Relaxed structures: P6/mmm SrPd5(10-10) on P63/mmc MnSb(10-10)

4 cells of SrPd5(10-10) on 4 of MnSb(10-10), with [1-213] along [1-21-3]; the film is strained by +2.4% and −1.9% in the plane and −0.1% along its normal. The learned potential PET-MAD placed the film on the substrate, for up to three pairs of terminations. DFT then relaxed up to 6 Å on each side of the interface, with the rest of the substrate held and the rest of the film rigid, and the same atoms of each slab alone.

The interface (32 Mn, 60 Pd, 32 Sb and 12 Sr atoms), relaxed in r2SCAN+rVV10:
136
Lattice="4.1246 5.7632 0 -12.374 5.7632 0 0 0 40.32" pbc="T T F"
Sb 0 1.441 7.01
Sb -8.249 7.204 7.01
Sb -4.125 7.204 7.01
Sb 0 7.204 7.01
Mn -6.187 2.882 8.201
Mn -2.062 2.882 8.201
Mn 2.062 2.882 8.201
Mn -10.312 5.763 8.201
Mn -6.187 5.763 8.201
Mn -2.062 5.763 8.201
Mn 2.062 5.763 8.201
Mn -6.187 8.645 8.201
Sb -8.249 4.322 9.392
Sb -4.125 4.322 9.392
Sb 0 4.322 9.392
Sb -8.249 10.086 9.392
Sb -2.062 1.441 10.582
Sb -10.312 7.204 10.582
Sb -6.187 7.204 10.582
Sb -2.062 7.204 10.582
Mn 0 0 11.773
Mn -4.125 2.882 11.773
Mn 0 2.882 11.773
Mn -8.249 5.763 11.773
Mn -4.125 5.763 11.773
Mn 0 5.763 11.773
Mn -8.249 8.645 11.773
Mn -4.125 8.645 11.773
Sb -6.187 4.322 12.964
Sb -2.062 4.322 12.964
Sb 2.062 4.322 12.964
Sb -6.187 10.086 12.964
Sb 0 1.441 14.154
Sb -8.249 7.204 14.154
Sb -4.125 7.204 14.154
Sb 0 7.204 14.154
Mn -6.187 2.907 15.338
Mn -2.071 2.894 15.329
Mn -6.172 5.748 15.323
Mn 2.05 5.733 15.336
Mn -2.062 5.752 15.341
Mn -6.17 8.676 15.322
Mn 2.044 2.888 15.354
Mn -10.316 5.763 15.354
Sb -8.248 10.055 16.542
Sb -4.119 4.324 16.575
Sb -0.032 4.307 16.584
Sb -8.237 4.369 16.555
Sb -2.132 1.414 17.624
Sb -6.174 7.218 17.592
Sb -2.041 7.23 17.647
Sb -10.32 7.225 17.706
Mn 4.106 5.763 18.841
Mn -4.059 5.78 18.934
Mn -4.079 8.688 18.89
Mn -0.183 2.843 18.963
Mn -4.066 2.912 19.021
Mn -8.19 5.794 18.983
Mn -8.264 8.663 18.998
Mn -0.15 5.719 19.052
Sb 1.928 4.281 20.182
Pd -6.111 7.253 20.194
Pd -2.292 1.275 20.283
Pd -1.933 7.281 20.328
Sb -6.128 10.161 20.306
Sb -6.077 4.333 20.484
Pd -10.364 7.226 20.453
Sb -2.142 4.426 20.634
Pd 3.912 5.563 21.398
Pd -4.029 8.72 21.499
Pd -0.36 2.795 21.553
Pd -8.087 5.808 21.627
Pd -4.054 6.003 21.57
Pd -8.056 8.573 21.619
Pd -3.981 2.841 21.743
Pd -0.201 5.727 22.024
Pd 2.024 3.789 22.647
Pd -6.01 10.139 22.848
Pd -6.013 7.296 23.007
Pd -5.838 4.559 23.061
Pd -11.305 6.975 23.136
Sr -2.093 0.986 23.997
Pd -0.945 7.767 24.049
Pd -8.231 10.355 24.033
Pd -0.019 3.518 24.183
Sr -2.868 4.97 24.172
Sr -8.823 7.237 24.296
Sr -3.864 8.939 24.431
Pd -6.55 8.527 25.597
Pd 0.588 1.246 25.724
Pd -5.477 4.219 25.719
Pd -0.362 5.651 25.718
Pd -3.762 2.354 26.501
Pd -1.183 3.073 26.504
Pd 1.394 3.795 26.501
Pd -9.949 5.235 26.501
Pd -7.37 5.955 26.504
Pd -4.793 6.676 26.501
Pd -2.214 7.396 26.504
Pd -8.401 10.277 26.504
Pd -2.99 4.875 27.28
Pd 2.166 6.316 27.28
Pd -9.177 7.757 27.28
Pd -4.021 9.198 27.28
Sr 0.618 1.281 28.808
Pd -2.473 2.715 28.816
Sr -5.569 4.163 28.808
Pd 2.683 4.155 28.816
Pd -8.66 5.596 28.816
Sr -0.413 5.603 28.808
Pd -3.504 7.037 28.816
Sr -6.6 8.485 28.808
Pd -2.99 4.875 30.325
Pd 2.166 6.316 30.325
Pd -9.177 7.757 30.325
Pd -4.021 9.197 30.325
Pd -3.762 2.355 31.138
Pd -1.186 3.074 31.142
Pd 1.394 3.796 31.138
Pd -9.949 5.237 31.138
Pd -7.373 5.955 31.142
Pd -4.793 6.678 31.138
Pd -2.218 7.396 31.142
Pd -8.405 10.278 31.142
Pd 0.621 1.275 31.913
Pd -5.566 4.156 31.913
Pd -0.41 5.597 31.913
Pd -6.597 8.479 31.913
Sr -2.986 4.88 33.323
Sr 2.17 6.321 33.323
Sr -9.173 7.762 33.323
Sr -4.017 9.203 33.323
Pd 0.105 3.437 33.456
Pd -6.082 6.319 33.456
Pd -0.926 7.76 33.456
Pd -7.113 10.641 33.456

The strained slab of P6/mmm SrPd5(10-10) alone (60 Pd and 12 Sr atoms), relaxed in r2SCAN+rVV10:
72
Lattice="4.1246 5.7632 0 -12.374 5.7632 0 0 0 25.6" pbc="T T F"
Pd -3.011 4.956 6.762
Pd 2.145 6.397 6.762
Pd -9.198 7.837 6.762
Pd -4.042 9.278 6.762
Pd -3.769 2.442 7.32
Pd -1.223 3.147 7.321
Pd 1.387 3.883 7.32
Pd -9.956 5.324 7.32
Pd -7.41 6.029 7.321
Pd -4.8 6.765 7.32
Pd -2.255 7.469 7.321
Pd -8.441 10.351 7.321
Pd 0.598 1.354 7.936
Pd -5.589 4.236 7.936
Pd -0.433 5.677 7.936
Pd -6.62 8.558 7.936
Pd 0.083 3.516 9.61
Sr -3.011 4.959 9.642
Pd -6.104 6.398 9.61
Sr 2.144 6.4 9.642
Sr -9.198 7.841 9.642
Pd -0.949 7.838 9.61
Sr -4.042 9.281 9.642
Pd -7.136 10.72 9.61
Pd 0.598 1.355 11.16
Pd -5.589 4.237 11.16
Pd -0.433 5.677 11.16
Pd -6.62 8.559 11.16
Pd -3.783 2.437 11.924
Pd -1.204 3.156 11.927
Pd 1.372 3.877 11.924
Pd -9.97 5.318 11.924
Pd -7.391 6.037 11.927
Pd -4.814 6.759 11.924
Pd -2.236 7.478 11.927
Pd -8.423 10.36 11.927
Pd -3.011 4.958 12.703
Pd 2.144 6.399 12.703
Pd -9.198 7.84 12.703
Pd -4.043 9.28 12.703
Sr 0.597 1.364 14.231
Pd -2.494 2.797 14.239
Sr -5.59 4.245 14.231
Pd 2.661 4.238 14.239
Pd -8.682 5.679 14.239
Sr -0.435 5.686 14.231
Pd -3.526 7.12 14.239
Sr -6.622 8.568 14.231
Pd -3.012 4.958 15.748
Pd 2.144 6.399 15.748
Pd -9.199 7.839 15.748
Pd -4.043 9.28 15.748
Pd -3.783 2.438 16.561
Pd -1.208 3.157 16.565
Pd 1.373 3.879 16.561
Pd -9.97 5.319 16.561
Pd -7.395 6.038 16.565
Pd -4.814 6.76 16.561
Pd -2.239 7.479 16.565
Pd -8.426 10.361 16.565
Pd 0.6 1.357 17.336
Pd -5.588 4.239 17.336
Pd -0.432 5.68 17.336
Pd -6.619 8.562 17.336
Sr -3.007 4.963 18.746
Sr 2.148 6.404 18.746
Sr -9.194 7.845 18.746
Sr -4.039 9.285 18.746
Pd 0.084 3.52 18.878
Pd -6.103 6.402 18.878
Pd -0.947 7.843 18.878
Pd -7.134 10.724 18.878

The interface (32 Mn, 60 Pd, 32 Sb and 12 Sr atoms), relaxed in r2SCAN+rVV10:
136
Lattice="4.1246 5.7632 0 -12.374 5.7632 0 0 0 40.32" pbc="T T F"
Sb 0 1.441 6.728
Sb -8.249 7.204 6.728
Sb -4.125 7.204 6.728
Sb 0 7.204 6.728
Mn -6.187 2.882 7.919
Mn -2.062 2.882 7.919
Mn 2.062 2.882 7.919
Mn -10.312 5.763 7.919
Mn -6.187 5.763 7.919
Mn -2.062 5.763 7.919
Mn 2.062 5.763 7.919
Mn -6.187 8.645 7.919
Sb -8.249 4.322 9.109
Sb -4.125 4.322 9.109
Sb 0 4.322 9.109
Sb -8.249 10.086 9.109
Sb -2.062 1.441 10.3
Sb -10.312 7.204 10.3
Sb -6.187 7.204 10.3
Sb -2.062 7.204 10.3
Mn 0 0 11.491
Mn -4.125 2.882 11.491
Mn 0 2.882 11.491
Mn -8.249 5.763 11.491
Mn -4.125 5.763 11.491
Mn 0 5.763 11.491
Mn -8.249 8.645 11.491
Mn -4.125 8.645 11.491
Sb -6.187 4.322 12.681
Sb -2.062 4.322 12.681
Sb 2.062 4.322 12.681
Sb -6.187 10.086 12.681
Sb 0 1.441 13.872
Sb -8.249 7.204 13.872
Sb -4.125 7.204 13.872
Sb 0 7.204 13.872
Mn -6.197 2.905 15.046
Mn -2.057 5.754 15.036
Mn -2.075 2.863 15.057
Mn -10.328 5.784 15.052
Mn -6.169 5.772 15.055
Mn 2.055 5.758 15.083
Mn -10.3 8.649 15.08
Mn -6.187 8.645 15.062
Sb -4.11 4.313 16.232
Sb -0.025 4.268 16.233
Sb -8.273 4.377 16.174
Sb -8.222 10.105 16.227
Sb -2.067 7.229 17.357
Sb -2.061 1.431 17.47
Sb -6.17 7.18 17.457
Sb -10.346 7.267 17.509
Mn -0.042 5.791 18.482
Mn -4.155 8.686 18.491
Mn -8.285 5.792 18.567
Mn -4.073 5.766 18.591
Mn -8.14 8.675 18.619
Mn -4.072 2.895 18.671
Mn -12.347 5.776 18.683
Mn -0.195 2.914 18.799
Sb 2.092 4.225 19.49
Sb -6.284 4.355 19.668
Sb -6.111 10.176 19.863
Sb -1.989 4.681 20.097
Pd -2.161 7.419 20.109
Pd -1.213 2.466 21.312
Pd -8.366 9.803 21.308
Pd -8.002 5.295 21.352
Sr -10.573 7.239 21.527
Sr -5.508 7.459 21.478
Sr 0.785 5.846 21.793
Sr -4.375 3.669 22.017
Pd -3.07 8.766 22.724
Pd -1.734 4.759 22.82
Pd -0.655 0.429 23.051
Pd -8.041 7.499 23.111
Pd 2.577 3.671 23.727
Pd -7.211 10.038 23.731
Pd 0.007 2.944 23.765
Pd -8.82 4.935 23.82
Pd -6.269 5.559 23.753
Pd -3.65 6.348 23.788
Pd -2.536 2.179 23.879
Pd -1.133 7.21 23.866
Pd -5.479 8.18 24.505
Pd -10.58 6.826 24.558
Pd 0.73 5.393 24.68
Pd -4.398 3.925 24.821
Pd 1.289 3.205 26.107
Sr -1.816 4.65 26.125
Pd -4.981 6.111 26.123
Sr 3.346 6.074 26.12
Sr -8.032 7.53 26.13
Sr -2.929 8.949 26.062
Pd -5.991 10.384 26.112
Pd 0.225 7.509 26.165
Pd -4.424 3.923 27.654
Pd 0.731 5.364 27.654
Pd -10.611 6.804 27.654
Pd -5.456 8.245 27.654
Pd -2.619 2.122 28.431
Pd -0.04 2.841 28.434
Pd 2.537 3.563 28.431
Pd -8.806 5.004 28.431
Pd -6.227 5.723 28.434
Pd -3.65 6.444 28.431
Pd -1.071 7.164 28.434
Pd -7.258 10.045 28.434
Pd -1.848 4.642 29.2
Pd 3.308 6.083 29.2
Pd -8.035 7.524 29.2
Pd -2.879 8.964 29.2
Pd -1.33 2.482 30.745
Sr -4.425 3.926 30.728
Pd -7.517 5.364 30.745
Sr 0.73 5.367 30.728
Sr -10.612 6.808 30.728
Pd -2.361 6.804 30.745
Sr -5.457 8.249 30.728
Pd -8.548 9.686 30.745
Pd -1.843 4.643 32.419
Pd 3.312 6.084 32.419
Pd -8.031 7.525 32.419
Pd -2.875 8.966 32.419
Pd -2.633 2.114 33.056
Pd -0.028 2.847 33.058
Pd 2.522 3.554 33.056
Pd -8.82 4.995 33.056
Pd -6.215 5.728 33.058
Pd -3.665 6.436 33.056
Pd -1.059 7.169 33.058
Pd -7.246 10.051 33.058
Pd -4.425 3.92 33.631
Pd 0.731 5.36 33.631
Pd -10.612 6.801 33.631
Pd -5.456 8.242 33.631

The strained slab of P6/mmm SrPd5(10-10) alone (60 Pd and 12 Sr atoms), relaxed in r2SCAN+rVV10:
72
Lattice="4.1246 5.7632 0 -12.374 5.7632 0 0 0 25.6" pbc="T T F"
Pd -1.193 2.699 6.726
Pd -7.38 5.581 6.726
Pd -2.224 7.022 6.726
Pd -8.411 9.903 6.726
Sr -4.285 4.141 6.891
Sr 0.87 5.582 6.891
Sr -10.473 7.023 6.891
Sr -5.317 8.464 6.891
Pd -0.677 0.538 8.268
Pd -6.864 3.42 8.268
Pd -1.708 4.861 8.268
Pd -7.895 7.742 8.268
Pd 0.096 3.057 9.049
Pd -6.091 5.939 9.049
Pd -0.935 7.38 9.049
Pd -7.122 10.261 9.049
Pd -2.48 2.342 9.05
Pd 2.676 3.783 9.05
Pd -8.667 5.223 9.05
Pd -3.511 6.664 9.05
Pd -4.286 4.14 9.894
Pd 0.87 5.581 9.894
Pd -10.473 7.022 9.894
Pd -5.317 8.462 9.894
Sr -0.677 0.539 11.37
Pd -3.771 1.979 11.376
Sr -6.864 3.421 11.37
Pd 1.385 3.42 11.376
Pd -9.958 4.86 11.376
Sr -1.708 4.861 11.37
Pd -4.802 6.301 11.376
Sr -7.895 7.743 11.37
Pd -4.287 4.14 12.9
Pd 0.869 5.58 12.9
Pd -10.474 7.021 12.9
Pd -5.318 8.462 12.9
Pd -2.481 2.339 13.678
Pd 0.098 3.058 13.681
Pd 2.675 3.78 13.678
Pd -8.668 5.221 13.678
Pd -6.089 5.94 13.681
Pd -3.512 6.661 13.678
Pd -0.933 7.381 13.681
Pd -7.12 10.262 13.681
Pd -0.679 0.537 14.447
Pd -6.866 3.418 14.447
Pd -1.71 4.859 14.447
Pd -7.897 7.741 14.447
Pd -1.192 2.699 15.992
Sr -4.288 4.143 15.975
Pd -7.379 5.58 15.992
Sr 0.868 5.584 15.975
Sr -10.475 7.025 15.975
Pd -2.223 7.021 15.992
Sr -5.319 8.466 15.975
Pd -8.41 9.903 15.992
Pd -0.675 0.538 17.665
Pd -6.862 3.42 17.665
Pd -1.706 4.86 17.665
Pd -7.893 7.742 17.665
Pd -2.496 2.331 18.302
Pd 0.11 3.064 18.304
Pd 2.66 3.771 18.302
Pd -8.683 5.212 18.302
Pd -6.077 5.945 18.304
Pd -3.527 6.653 18.302
Pd -0.921 7.386 18.304
Pd -7.108 10.268 18.304
Pd -4.287 4.137 18.877
Pd 0.869 5.577 18.877
Pd -10.474 7.018 18.877
Pd -5.318 8.459 18.877
